Relaxed surfaces of Sc3CO2 (Immm)

Miller indices refer to the conventional cell with roughly a = 3.2 Å, b = 4.5 Å, c = 9.6 Å. A slab's termination, or an adsorbate's site, needn't be the most stable one. Unless it was free, the lattice is the bulk crystal's, which may come from another functional.

A (103) slab (5 C, 10 O and 15 Sc atoms), relaxed in r2SCAN:
30
Lattice="4.5016 0 0 -2.2508 6.7977 0 0 0 24.0422" pbc="T T F"
C 0 2.303 7.473
O 2.251 4.534 7.537
O 0 6.765 7.532
Sc 0 0.033 7.589
Sc 2.251 2.268 7.55
Sc 0 4.475 7.591
C 0 0.007 9.742
Sc 0 2.223 9.741
O 2.251 2.27 9.727
O 0 4.517 9.718
Sc 2.251 0 9.783
Sc 2.251 4.57 9.813
O 2.251 0.009 12.037
O 0 2.259 12.005
Sc 0 4.533 12.021
C 2.251 4.533 12.021
Sc 2.251 6.764 11.989
Sc 2.251 2.301 12.053
Sc 2.251 4.496 14.229
Sc 2.251 0.045 14.301
Sc 0 2.268 14.26
C 2.251 2.261 14.3
O 0 4.548 14.324
O 2.251 6.796 14.315
Sc 0 0 16.492
Sc 2.251 2.235 16.453
O 0 2.3 16.511
O 2.251 4.531 16.505
Sc 0 4.59 16.452
C 0 6.763 16.569

A (010) slab (5 C, 10 O and 15 Sc atoms), relaxed in r2SCAN:
30
Lattice="3.2043 0 0 0 9.6139 0 0 0 23.9032" pbc="T T F"
O 1.602 1.539 7.472
Sc 0 3.266 7.504
C 1.602 4.807 7.453
Sc 0 6.348 7.504
O 1.602 8.074 7.472
Sc 0 0 7.583
C 0 0 9.686
Sc 1.602 1.558 9.736
O 0 3.204 9.664
Sc 1.602 4.807 9.71
O 0 6.409 9.664
Sc 1.602 8.056 9.736
Sc 0 0 11.952
O 1.602 1.597 11.952
Sc 0 3.261 11.952
C 1.602 4.807 11.952
Sc 0 6.353 11.952
O 1.602 8.017 11.952
C 0 0 14.217
Sc 1.602 1.558 14.167
O 0 3.204 14.239
Sc 1.602 4.807 14.194
O 0 6.409 14.239
Sc 1.602 8.056 14.167
Sc 0 0 16.32
O 1.602 1.539 16.432
Sc 0 3.266 16.399
Sc 0 6.348 16.399
O 1.602 8.074 16.432
C 1.602 4.807 16.451

A (105) slab (7 C, 14 O and 21 Sc atoms), relaxed in r2SCAN:
42
Lattice="4.5016 0 0 -2.2508 9.3423 0 0 0 25.8934" pbc="T T F"
O 0 5.728 7.526
Sc 2.251 5.721 7.498
C 2.251 7.79 8.026
Sc 0 7.76 8.095
O 2.251 0.565 8.635
Sc 0 0.513 8.668
O 0 2.663 9.168
Sc 2.251 2.685 9.205
Sc 0 4.865 9.493
C 2.251 4.94 9.54
Sc 2.251 7.11 10.187
O 0 7.168 10.181
O -2.251 9.341 10.734
Sc 2.251 0.025 10.843
C 2.251 2.214 11.309
Sc 0 2.213 11.355
O 0 4.399 11.826
Sc 2.251 4.378 11.782
Sc 0 6.604 12.414
O 2.251 6.572 12.355
C 0 8.794 12.947
Sc 2.251 8.794 12.947
Sc 2.251 1.641 13.479
O 0 1.674 13.538
O 2.251 3.847 14.068
Sc 0 3.867 14.111
Sc 2.251 6.033 14.539
C 0 6.031 14.585
Sc 0 8.22 15.05
O 2.251 8.247 15.159
Sc 0 1.135 15.707
O 2.251 1.077 15.712
C 0 3.306 16.353
Sc 2.251 3.381 16.401
Sc 0 5.56 16.689
O 2.251 5.582 16.725
Sc 2.251 7.732 17.226
O 0 7.68 17.259
Sc 2.251 0.485 17.798
C 0 0.455 17.867
Sc 0 2.525 18.396
O 2.251 2.518 18.368

A (001) slab (3 C, 6 O and 9 Sc atoms), relaxed in r2SCAN:
18
Lattice="3.2043 0 0 0 4.5016 0 0 0 27.7207" pbc="T T F"
O 1.602 0 7.631
Sc 1.602 2.251 7.573
Sc 0 0 8.988
C 0 2.251 9.024
Sc 1.602 2.251 10.632
O 1.602 0 10.68
Sc 0 0 12.31
O 0 2.251 12.25
C 1.602 0 13.86
Sc 1.602 2.251 13.86
Sc 0 0 15.41
O 0 2.251 15.471
O 1.602 0 17.041
Sc 1.602 2.251 17.089
Sc 0 0 18.733
C 0 2.251 18.697
O 1.602 0 20.09
Sc 1.602 2.251 20.148

A (013) slab (10 C, 20 O and 30 Sc atoms), relaxed in r2SCAN:
60
Lattice="6.4086 0 0 1.6022 8.2887 0 0 0 27.9534" pbc="T T F"
Sc 1.606 2.882 7.647
Sc 4.803 2.879 7.635
Sc 1.604 8.179 7.723
C 6.408 1.797 8.692
C 3.206 1.947 8.716
O 1.582 4.45 8.945
O 4.827 4.464 8.916
O 3.043 7.398 8.893
O 6.57 7.4 8.893
Sc 4.811 6.354 9.901
Sc 1.64 0.908 10.01
Sc 4.77 0.908 10.009
Sc 3.211 3.673 10.103
Sc 6.402 3.66 10.116
Sc 1.6 6.299 10.053
O 4.807 8.268 11.321
O 1.602 2.72 11.4
O 4.806 2.72 11.396
C 3.221 5.501 11.37
C 6.392 5.494 11.369
O 1.603 8.281 11.386
Sc 1.6 4.615 12.648
Sc 4.808 4.623 12.639
Sc 3.208 7.349 12.63
Sc 6.405 7.345 12.628
Sc 3.204 1.789 12.73
Sc 6.409 1.776 12.727
C 1.605 0.878 13.977
C 4.804 0.881 13.976
O 3.203 3.642 13.99
O 6.41 3.643 13.984
O 1.601 6.405 13.97
O 4.808 6.406 13.964
Sc 1.602 8.272 15.226
Sc 4.807 8.259 15.224
Sc 1.606 2.702 15.326
Sc 4.803 2.699 15.323
Sc 3.203 5.425 15.314
Sc 6.411 5.433 15.305
O 3.204 1.779 16.633
O 6.408 1.767 16.567
C 4.789 4.547 16.583
C 1.619 4.554 16.585
O 3.205 7.327 16.557
O 6.408 7.327 16.553
Sc 1.609 6.387 17.837
Sc 1.639 0.851 17.944
Sc 4.769 0.851 17.943
Sc 6.411 3.748 17.9
Sc 4.8 6.374 17.851
Sc 3.2 3.694 18.052
O 3.184 5.584 19.037
O 6.429 5.598 19.008
O 1.441 2.648 19.06
O 4.968 2.65 19.061
C 4.805 8.1 19.238
C 1.603 8.251 19.262
Sc 6.407 1.869 20.23
Sc 3.208 7.169 20.318
Sc 6.405 7.165 20.306

A (017) slab (8 C, 16 O and 24 Sc atoms), relaxed in r2SCAN with the first 22 atoms held:
48
Lattice="3.2043 0 0 1.6022 16.4726 0 0 0 27.7653" pbc="T T F"
C 1.602 7.209 11.557
Sc 3.204 2.452 11.722
O 3.204 14.135 11.994
Sc 1.602 9.361 12.213
O 3.204 4.588 12.433
Sc 3.204 16.271 12.705
C 1.602 11.514 12.87
Sc 3.204 6.757 13.036
O 1.602 1.968 13.307
Sc 1.602 13.667 13.527
O 3.204 8.894 13.747
Sc 1.602 4.104 14.018
C 1.602 15.82 14.184
Sc 3.204 11.063 14.35
O 1.602 6.274 14.621
Sc 3.204 1.5 14.841
O 3.204 13.199 15.061
Sc 1.602 8.41 15.332
C 3.204 3.653 15.498
Sc 3.204 15.369 15.663
O 1.602 10.579 15.934
Sc 3.204 5.806 16.154
Sc 1.602 15.799 7.55
O 3.204 1.253 8.261
Sc 3.204 3.378 8.824
C 3.204 15.185 8.843
O 3.204 5.507 9.525
Sc 1.602 0.808 9.609
C 1.602 2.941 10.215
Sc 3.204 7.646 10.17
Sc 1.602 14.593 10.355
Sc 1.602 5.082 10.849
O 3.204 9.725 10.851
O 3.204 0.285 11.151
Sc 3.204 11.82 11.331
O 1.602 1.159 16.175
Sc 1.602 12.68 16.563
C 3.204 7.927 16.842
Sc 1.602 3.209 16.897
O 1.602 14.733 17.206
O 1.602 5.394 17.485
Sc 3.204 10.042 17.523
C 3.204 12.209 18.107
Sc 1.602 7.453 18.225
O 1.602 9.666 18.826
Sc 3.204 14.271 18.772
Sc 1.602 11.77 19.494
O 1.602 13.794 19.917

A (013) slab (5 C, 10 O and 15 Sc atoms), relaxed in r2SCAN with the first 12 atoms held:
30
Lattice="3.2043 0 0 1.6022 8.2887 0 0 0 29.2144" pbc="T T F"
O 1.602 2.689 12.671
O 3.204 5.451 12.673
C 1.602 8.214 12.672
Sc 3.204 7.317 13.932
Sc 3.204 1.759 13.978
Sc 1.602 4.49 14.023
O 1.602 0.829 15.284
C 3.204 3.593 15.283
O 1.602 6.356 15.282
Sc 1.602 2.696 16.543
Sc 3.204 5.426 16.588
Sc 1.602 8.157 16.634
O 3.204 3.639 7.853
Sc 1.602 2.833 8.773
Sc 3.204 5.426 8.9
O 3.204 1.864 10.11
C 1.602 4.552 10.088
O 3.204 7.161 10.218
Sc 1.602 0.75 11.281
Sc 3.204 3.615 11.396
Sc 1.602 6.404 11.361
O 3.204 1.767 17.862
O 1.602 4.461 17.876
C 3.204 7.273 17.889
Sc 1.602 0.817 19.148
Sc 1.602 6.466 19.244
Sc 3.204 3.581 19.278
O 3.204 0.008 20.315
C 1.602 2.57 20.537
Sc 3.204 1.612 21.588

A (015) slab (6 C, 12 O and 18 Sc atoms), relaxed in r2SCAN with the first 16 atoms held:
36
Lattice="3.2043 0 0 1.6022 12.2377 0 0 0 27.5222" pbc="T T F"
C 3.204 2.433 11.577
Sc 1.602 7.181 11.923
O 3.204 11.971 12.167
Sc 3.204 4.503 12.461
O 1.602 9.273 12.755
Sc 1.602 1.826 12.999
C 3.204 6.573 13.345
Sc 1.602 11.321 13.691
O 1.602 3.873 13.936
Sc 3.204 8.643 14.229
O 3.204 1.175 14.523
Sc 1.602 5.966 14.768
C 3.204 10.713 15.113
Sc 3.204 3.223 15.459
O 1.602 8.013 15.704
Sc 1.602 0.545 15.997
O 3.204 9.197 7.863
Sc 3.204 11.162 8.506
Sc 1.602 8.593 8.947
O 1.602 0.927 9.401
C 1.602 10.573 9.834
Sc 1.602 3.073 10.229
O 3.204 7.974 10.456
Sc 3.204 0.423 10.656
O 1.602 4.996 11.175
Sc 3.204 9.941 11.32
O 3.204 5.32 16.264
Sc 1.602 10.241 16.607
C 1.602 2.593 16.9
O 3.204 0.027 17.314
Sc 3.204 7.387 17.28
Sc 1.602 4.643 17.739
Sc 3.204 2 18.219
C 1.602 6.64 18.722
O 3.204 4.051 19.036
Sc 3.204 5.897 19.946
